Relaxed structures: Pd3Ag2S

Films of Pd3Ag2S with (001) faces were cut to different thicknesses. Each has the bulk's composition, and bare surfaces. The in-plane lattice was held at the bulk's, and all atoms relaxed.

The (001) surface of Pd3Ag2S (P4132), 3.6 Å film, relaxed in r2SCAN (VASP):
12
Lattice="7.2836 0 0 0 7.2836 0 0 0 15.7939" pbc="T T F"
Ag 4.873 5.122 6.487
Pd 2.345 6.782 6.863
S 6.419 2.95 7.018
Pd 0.613 4.697 6.981
Ag 6.618 7.037 7.664
Pd 1.015 1.885 7.822
Pd 4.657 1.756 7.972
Ag 2.976 3.888 8.13
S 2.777 0.691 8.776
Pd 4.255 6.228 8.813
Pd 5.987 4.143 8.931
Ag 1.232 5.804 9.307

The (001) surface of Pd3Ag2S (P4132), 3.6 Å film, relaxed in PBEsol (VASP):
12
Lattice="7.1959 0 0 0 7.1959 0 0 0 15.7939" pbc="T T F"
Ag 4.837 5.074 6.491
Pd 2.296 6.695 6.897
S 6.319 2.902 7
Pd 0.603 4.621 6.994
Ag 6.56 6.945 7.683
Pd 1.006 1.881 7.804
Pd 4.604 1.717 7.99
Ag 2.962 3.849 8.111
S 2.721 0.696 8.794
Pd 4.2 6.173 8.8
Pd 5.894 4.099 8.897
Ag 1.239 5.72 9.303

The (001) surface of Pd3Ag2S (P4132), 5.4 Å film, relaxed in r2SCAN (VASP):
18
Lattice="7.2836 0 0 0 7.2836 0 0 0 17.5929" pbc="T T F"
S 6.371 2.857 6.769
Ag 4.958 5.835 6.945
Pd 0.354 4.78 7.042
Pd 2.327 6.716 7.196
Ag 3.073 3.888 7.321
Pd 4.68 1.372 7.566
Pd 0.988 2.192 7.957
Ag 6.966 7.13 8.183
S 2.795 0.974 8.796
Pd 5.586 3.765 8.796
Ag 1.667 5.146 9.41
Pd 4.013 6.451 9.636
Pd 3.193 2.859 10.027
Ag 5.709 1.252 10.271
Pd 1.253 0.506 10.397
Ag 0.373 3.137 10.648
Pd 6.6 5.817 10.551
S 4.678 4.551 10.824

The (001) surface of Pd3Ag2S (P4132), 5.4 Å film, relaxed in PBEsol (VASP):
18
Lattice="7.1959 0 0 0 7.1959 0 0 0 17.5929" pbc="T T F"
S 6.301 2.789 6.798
Ag 4.932 5.764 6.798
Pd 0.384 4.688 6.922
Pd 2.303 6.618 7.211
Ag 3.059 3.867 7.372
Pd 4.646 1.353 7.611
Pd 0.897 2.224 8.159
Ag 6.871 6.954 8.209
S 2.751 0.952 8.796
Pd 5.589 3.79 8.796
Ag 1.557 5.072 9.384
Pd 4.023 6.294 9.434
Pd 3.152 2.847 9.981
Ag 5.666 1.26 10.22
Pd 1.221 0.504 10.382
Pd 6.487 5.78 10.671
Ag 0.367 3.133 10.795
S 4.588 4.502 10.795

The (001) surface of Pd3Ag2S (P4132), 7.2 Å film, relaxed in r2SCAN (VASP):
24
Lattice="7.2836 0 0 0 7.2836 0 0 0 19.3919" pbc="T T F"
Ag 4.945 5.879 6.736
S 6.328 2.874 6.795
Pd 0.368 4.74 6.794
Pd 2.292 6.602 7.155
Ag 3.053 3.879 7.348
Pd 4.697 1.453 7.613
Pd 0.787 2.2 8.176
Ag 6.912 6.914 8.325
S 2.697 0.978 8.626
Pd 5.659 3.999 8.781
Ag 1.404 5.037 9.297
Pd 4.115 6.431 9.383
Pd 3.169 2.789 10.009
Ag 5.88 1.395 10.095
Pd 1.624 0.357 10.611
S 4.587 4.62 10.766
Ag 0.371 3.272 11.067
Pd 6.497 5.842 11.216
Pd 2.586 5.095 11.779
Ag 4.23 0.237 12.044
Pd 4.992 2.96 12.237
Pd 6.916 1.098 12.597
S 0.955 6.516 12.596
Ag 2.338 2.237 12.656

The (001) surface of Pd3Ag2S (P4132), 7.2 Å film, relaxed in PBEsol (VASP):
24
Lattice="7.1959 0 0 0 7.1959 0 0 0 19.3919" pbc="T T F"
S 6.274 2.823 6.835
Pd 0.39 4.663 6.814
Ag 4.912 5.798 6.757
Pd 2.284 6.505 7.176
Ag 3.052 3.825 7.399
Pd 4.655 1.431 7.635
Pd 0.769 2.213 8.287
Ag 6.853 6.844 8.316
S 2.665 0.97 8.623
Pd 5.632 3.976 8.802
Ag 1.396 4.976 9.301
Pd 4.056 6.348 9.368
Pd 3.14 2.75 10.024
Ag 5.8 1.378 10.091
Pd 1.564 0.378 10.59
S 4.531 4.568 10.769
Ag 0.343 3.247 11.076
Pd 6.427 5.811 11.105
Pd 2.541 5.029 11.757
Ag 4.144 0.227 11.992
Pd 4.912 2.907 12.216
Pd 6.806 1.065 12.578
Ag 2.283 2.2 12.635
S 0.921 6.421 12.557
